Tetragonal FrCsPtH2 from first principles

FrCsPtH2 was modelled from Fr2PtH2 (I4/mmm; itself a constructed crystal) by making a 2 + 2 superlattice of Fr and Cs (001) planes (on the ordered crystal's own axes).

How was it computed?
The geometry is from HSE06 (VASP, 520 eV cutoff) under symmetry constraints. Single-point runs followed with r2SCAN+SOC (VASP). Values from r2SCAN (VASP) and the machine-learned potential PET-MAD-S 1.6+D3(BJ) follow a separate relaxation.

Computing times, on virtual CPUs of a shared Intel Xeon server
Method | k-points | One run
HSE06 (VASP) | 3×3×1 | 6.4 min on 1 CPU
r2SCAN (VASP) | 6×6×2 | 4.3 min on 1 CPU
r2SCAN+SOC (VASP) | 6×6×2 | 8 min on 6 CPUs
DD-r2SCANH (VASP) | 4×4×1 | 2.4 min on 6 CPUs
PET-MAD-S 1.6+D3(BJ) | n/a | under 1 s on 1 CPU
One run is the wall time to compute the 10-atom cell from scratch, at fixed geometry with those k-points, plus any analysis of its bands, orbitals and charges, which differs between methods. One run of DD-r2SCANH (VASP) leaves out the run for its permittivity. Semilocal runs correct the energies, forces and stresses of HSE06 (VASP) for a coarse k-mesh, and a single run's time leaves them out.

The HSE06 k-mesh is coarse, which can put its gap about 0.1 eV off.

Where are the atoms?
data_FrCsPtH2
_symmetry_space_group_name_H-M 'P4/mmm'
_symmetry_Int_Tables_number 123
_cell_length_a 4.527
_cell_length_b 4.527
_cell_length_c 13.502
_cell_angle_alpha 90
_cell_angle_beta 90
_cell_angle_gamma 90
loop_
_atom_site_label
_atom_site_fract_x
_atom_site_fract_y
_atom_site_fract_z
H1 0 0 0.1238
H2 0.5 0.5 0.3763
Pt1 0 0 0
Pt2 0.5 0.5 0.5
Cs1 0 0 0.3659
Fr1 0.5 0.5 0.138

What does the calculation predict?
Method | Band gap (eV) | Formation energy (eV/atom) | Volume per atom (Å³) | Harmonic-mean electron mass (m_e)
HSE06 | 2.05 | −0.330 | 27.67 | n/a
r2SCAN | 1.58 | −0.366 | 27.10 | 0.473
r2SCAN+SOC | 1.19 | n/a | n/a | n/a
PET-MAD-S 1.6+D3(BJ) | n/a | −0.360 | 26.48 | n/a

In HSE06 the gap is direct in this ordered cell. The hybrid DD-r2SCANH in the program VASP disagrees on the band gap, giving 2.62 eV.

What is known of its stability?
At 0 K, PET-MAD-S 1.6+D3(BJ) finds a vibration that is very soft or unstable.